Relaxed surfaces of Mo3Te4 (R-3)

Miller indices refer to the conventional cell with roughly a = 10.2 Å, c = 11.7 Å. A slab's termination, or an adsorbate's site, needn't be the most stable one. Unless it was free, the lattice is the bulk crystal's, which may come from another functional.

A (10-11) slab (12 Mo and 16 Te atoms), relaxed in r2SCAN+rVV10:
28
Lattice="7.1086 0 0 -0.3006 7.1023 0 0 0 27.1047" pbc="T T F"
Te 4.857 2.311 7.29
Te 1.177 1.132 7.918
Mo 2.569 3.422 8.238
Te 3.876 5.833 8.266
Te 0.304 4.761 8.987
Mo 3.476 1.249 9.459
Mo 4.855 3.586 9.708
Mo 1.248 2.455 10.311
Mo 2.605 4.813 10.546
Te 5.795 1.3 10.939
Te 2.209 0.233 11.71
Mo 3.517 2.647 11.835
Te 4.901 5.002 12.043
Te 1.122 3.812 12.667
Te 4.484 2.035 14.438
Te 0.705 0.846 15.061
Mo 2.089 3.201 15.27
Te 3.396 5.614 15.395
Te -0.189 4.548 16.165
Mo 3 1.034 16.559
Mo 4.358 3.393 16.794
Mo 0.75 2.262 17.397
Mo 2.13 4.599 17.646
Te 5.302 1.087 18.118
Te 1.729 0.015 18.839
Mo 3.036 2.426 18.867
Te 4.428 4.716 19.187
Te 0.748 3.537 19.814

A (01-12) slab (18 Mo and 24 Te atoms), relaxed in r2SCAN+rVV10:
42
Lattice="7.1086 0 0 0 10.2635 0 0 0 30.0789" pbc="T T F"
Te 1.431 0.081 7.298
Te 5.037 1.243 7.596
Mo 3.654 9.347 8.54
Mo 2.774 1.491 9.156
Te 2.46 7.081 9.362
Te 6.016 8.37 9.531
Mo 1.452 9.618 9.987
Mo 5.056 0.596 10.302
Te 0.508 1.937 10.598
Te 4.092 3.208 10.777
Mo 3.697 8.701 11.201
Mo 2.807 0.893 11.774
Te 1.084 5.139 12.204
Te 4.809 6.482 12.571
Te 1.354 8.945 12.631
Te 5.132 0.01 12.95
Mo 3.374 4.242 13.387
Mo 2.438 6.67 14.018
Te 2.148 1.931 14.336
Te 5.715 3.283 14.43
Mo 1.16 4.487 14.86
Mo 4.746 5.777 15.219
Te 0.191 6.981 15.649
Te 3.758 8.333 15.743
Mo 3.468 3.594 16.061
Mo 2.532 6.021 16.692
Te 0.774 10.253 17.129
Te 4.552 1.318 17.448
Te 1.097 3.781 17.508
Te 4.822 5.124 17.875
Mo 3.099 9.371 18.305
Mo 2.21 1.563 18.878
Te 1.814 7.055 19.302
Te 5.398 8.326 19.481
Mo 0.85 9.668 19.777
Mo 4.454 0.646 20.092
Te 6.998 1.893 20.548
Te 3.446 3.183 20.717
Mo 3.132 8.772 20.923
Mo 2.252 0.916 21.539
Te 0.869 9.021 22.483
Te 4.475 10.182 22.781

A (2-1-13) slab (24 Mo and 32 Te atoms), relaxed in r2SCAN+rVV10:
56
Lattice="7.1086 0 0 -0.3006 16.1592 0 0 0 29.4499" pbc="T T F"
Te 0.902 13.449 7.336
Te 4.509 14.628 7.264
Mo 2.251 15.364 8.671
Mo 3.122 12.882 8.83
Te 3.867 1.344 9.705
Te 0.273 0.075 9.882
Mo 4.516 14.868 10.039
Te 5.475 12.252 10.088
Mo 0.905 13.602 10.113
Te 1.912 10.985 10.298
Te 0.816 3.667 10.442
Te 4.468 5.023 10.396
Mo 2.273 15.61 11.341
Mo 3.155 13.087 11.56
Mo 2.187 5.595 11.752
Mo 3.103 3.099 11.874
Te 4.589 15.109 12.745
Te 3.477 7.745 12.837
Te 0.804 13.756 12.824
Te -0.079 6.452 13.015
Mo 4.478 5.101 13.135
Te 5.431 2.514 13.196
Mo 0.882 3.8 13.178
Te 1.855 1.196 13.452
Te 4.233 11.361 13.545
Te 0.477 9.99 13.603
Mo 2.218 5.811 14.438
Mo 3.153 3.311 14.631
Mo 1.852 12.021 14.819
Mo 2.786 9.521 15.012
Te 4.527 5.342 15.846
Te 0.771 3.971 15.905
Te 3.149 14.136 15.997
Mo 0.526 10.231 16.315
Mo 4.122 11.532 16.271
Te 6.681 12.818 16.254
Te 5.083 8.88 16.435
Te 4.2 1.576 16.626
Te 1.527 7.587 16.613
Te 0.416 0.223 16.705
Mo 1.901 12.233 17.575
Mo 2.817 9.737 17.697
Mo 1.849 2.245 17.89
Mo 2.43 15.881 18.109
Te 4.189 11.665 19.007
Te 0.536 10.309 19.054
Te 3.092 4.347 19.152
Mo 4.099 1.73 19.337
Mo 0.488 0.464 19.411
Te 6.637 3.08 19.362
Te 4.732 15.257 19.568
Te 1.137 13.988 19.745
Mo 1.882 2.45 20.619
Mo 2.452 16.128 20.779
Te 4.102 1.884 22.113
Te 0.495 0.704 22.186

A (11-23) slab (24 Mo and 32 Te atoms), relaxed in r2SCAN+rVV10:
56
Lattice="7.1086 0 0 0.3006 16.1592 0 0 0 29.3462" pbc="T T F"
Te 1.682 15.628 7.416
Te 4.991 0.5 8.054
Mo 3.918 14.308 8.289
Te 2.701 11.904 8.368
Te 6.279 13.073 8.93
Mo 2.732 0.245 9.606
Mo 1.714 14.108 9.75
Te 1.394 9.119 10.338
Mo 5.318 15.193 10.424
Mo 3.962 12.86 10.607
Te 5.053 10.225 10.994
Te 0.469 0.216 11.132
Mo 3.624 7.904 11.258
Te 2.45 5.456 11.369
Te 4.061 1.384 11.661
Te 5.98 6.641 11.868
Mo 3.079 15.028 11.921
Te 1.637 12.663 12.075
Mo 2.716 10.024 12.555
Mo 1.422 7.687 12.698
Te 5.39 13.797 12.76
Mo 5.021 8.806 13.377
Te 1.09 2.787 13.616
Mo 3.712 6.473 13.575
Te 0.456 9.816 14.195
Te 4.836 3.965 14.329
Mo 3.388 1.577 14.434
Te 4.068 11.079 14.669
Te 2.439 15.272 14.677
Mo 2.818 8.614 14.912
Te 1.37 6.227 15.017
Te 5.75 0.376 15.151
Te 5.116 7.405 15.73
Mo 2.494 3.719 15.771
Mo 1.186 1.386 15.969
Mo 4.785 2.505 16.648
Te 1.117 12.555 16.586
Mo 3.491 0.168 16.791
Te 4.87 13.688 17.271
Mo 3.429 11.323 17.425
Te 0.226 3.551 17.479
Te 2.146 8.807 17.685
Te 3.757 4.735 17.977
Mo 2.583 2.288 18.088
Te 5.737 9.975 18.214
Te 1.454 16.126 18.353
Mo 2.545 13.491 18.739
Mo 1.189 11.158 18.922
Te 4.813 1.072 19.008
Mo 4.793 12.243 19.596
Mo 3.474 9.947 19.74
Te 7.337 13.278 20.416
Te 3.806 14.447 20.978
Mo 2.59 12.043 21.057
Te 1.216 9.691 21.292
Te 4.825 10.723 21.93
